Relaxed surfaces of Cu3AsSe4 (P-43m)

Miller indices refer to the conventional cell with roughly a = 5.5 Å. A slab's termination, or an adsorbate's site, needn't be the most stable one. Unless it was free, the lattice is the bulk crystal's, which may come from another functional.

A (100) slab (2 As, 6 Cu and 8 Se atoms), relaxed in RPBE:
16
Lattice="5.6925 0 0 0 5.6925 0 0 0 25.525" pbc="T T F"
Cu 2.846 0 8.284
Se 4.488 1.535 8.443
Se 1.204 4.157 8.443
Cu 2.846 2.846 9.829
As 0 0 9.967
Se 1.513 1.503 11.393
Se 4.18 4.189 11.393
Cu 2.846 0 12.768
Cu 0 2.846 12.757
Se 4.189 1.513 14.132
Se 1.503 4.18 14.132
As 0 0 15.558
Cu 2.846 2.846 15.696
Se 1.535 1.204 17.082
Se 4.157 4.488 17.082
Cu 0 2.846 17.241

A (100) slab with Cl added as an adsorbate (4 As, 1 Cl, 12 Cu and 16 Se atoms), relaxed in RPBE with the first 18 atoms held:
33
Lattice="5.6925 5.6925 0 -5.6925 5.6925 0 0 0 25.525" pbc="T T F"
Cu -2.846 5.693 7.034
Cu 2.846 5.693 7.034
Se -1.204 1.535 7.193
Se 1.204 4.157 7.193
Se -1.204 7.228 7.193
Se 1.204 9.85 7.193
Cu -2.846 2.846 8.579
Cu 2.846 2.846 8.579
As 0 0 8.717
As 0 5.693 8.717
Se -1.513 4.189 10.143
Se 4.18 4.189 10.143
Se -4.18 7.196 10.143
Se 1.513 7.196 10.143
Cu 0 2.846 11.507
Cu -2.846 5.693 11.518
Cu 2.846 5.693 11.518
Cu 0 8.539 11.507
Se -1.511 1.519 12.876
Se -4.206 4.208 12.885
Se 1.511 4.173 12.876
Se -1.486 7.177 12.885
As -0.005 0.09 14.306
As 0.005 5.602 14.306
Cu 2.769 8.502 14.441
Cu -2.769 8.575 14.441
Se -1.43 4.265 15.76
Se 4.205 4.54 15.836
Se 1.488 6.845 15.836
Se -4.262 7.12 15.76
Cu 0 8.539 15.952
Cu 0 2.846 17.035
Cl 0 2.846 19.156

A (100) slab with Cl added as an adsorbate (4 As, 1 Cl, 12 Cu and 16 Se atoms), relaxed in RPBE with the first 18 atoms held:
33
Lattice="5.6925 5.6925 0 -5.6925 5.6925 0 0 0 25.525" pbc="T T F"
Cu -2.846 5.693 7.034
Cu 2.846 5.693 7.034
Se -1.204 1.535 7.193
Se 1.204 4.157 7.193
Se -1.204 7.228 7.193
Se 1.204 9.85 7.193
Cu -2.846 2.846 8.579
Cu 2.846 2.846 8.579
As 0 0 8.717
As 0 5.693 8.717
Se -1.513 4.189 10.143
Se 4.18 4.189 10.143
Se -4.18 7.196 10.143
Se 1.513 7.196 10.143
Cu 0 2.846 11.507
Cu -2.846 5.693 11.518
Cu 2.846 5.693 11.518
Cu 0 8.539 11.507
Se 1.477 4.212 12.875
Se -1.489 7.194 12.895
Se 4.19 7.19 12.886
Se 1.506 9.875 12.869
As -0.022 5.763 14.335
As 0.002 11.34 14.314
Cu 2.755 2.807 14.429
Cu -2.82 2.864 14.431
Se 4.25 4.297 15.768
Se -1.55 4.55 15.835
Se -4.214 6.903 15.849
Se 1.402 7.092 15.79
Cu -0.056 2.863 15.975
Cu 0.379 9.019 16.85
Cl 1.887 9.113 18.384

A (100) slab (4 As, 12 Cu and 16 Se atoms), relaxed in RPBE with the first 18 atoms held:
32
Lattice="5.6925 5.6925 0 -5.6925 5.6925 0 0 0 25.525" pbc="T T F"
Cu -2.846 5.693 7.034
Cu 2.846 5.693 7.034
Se -1.204 1.535 7.193
Se 1.204 4.157 7.193
Se -1.204 7.228 7.193
Se 1.204 9.85 7.193
Cu -2.846 2.846 8.579
Cu 2.846 2.846 8.579
As 0 0 8.717
As 0 5.693 8.717
Se -1.513 4.189 10.143
Se 4.18 4.189 10.143
Se -4.18 7.196 10.143
Se 1.513 7.196 10.143
Cu 0 2.846 11.507
Cu -2.846 5.693 11.518
Cu 2.846 5.693 11.518
Cu 0 8.539 11.507
Se -1.505 1.516 12.882
Se 1.504 4.179 12.883
Se -1.506 7.208 12.883
Se 1.505 9.871 12.884
As 0.001 5.695 14.305
As 5.689 5.69 14.306
Cu -2.845 2.847 14.454
Cu 2.842 2.844 14.453
Se -1.53 4.493 15.836
Se 4.162 4.484 15.837
Se -4.161 6.892 15.835
Se 1.54 6.892 15.835
Cu 0 2.846 15.994
Cu 0.01 8.539 15.995
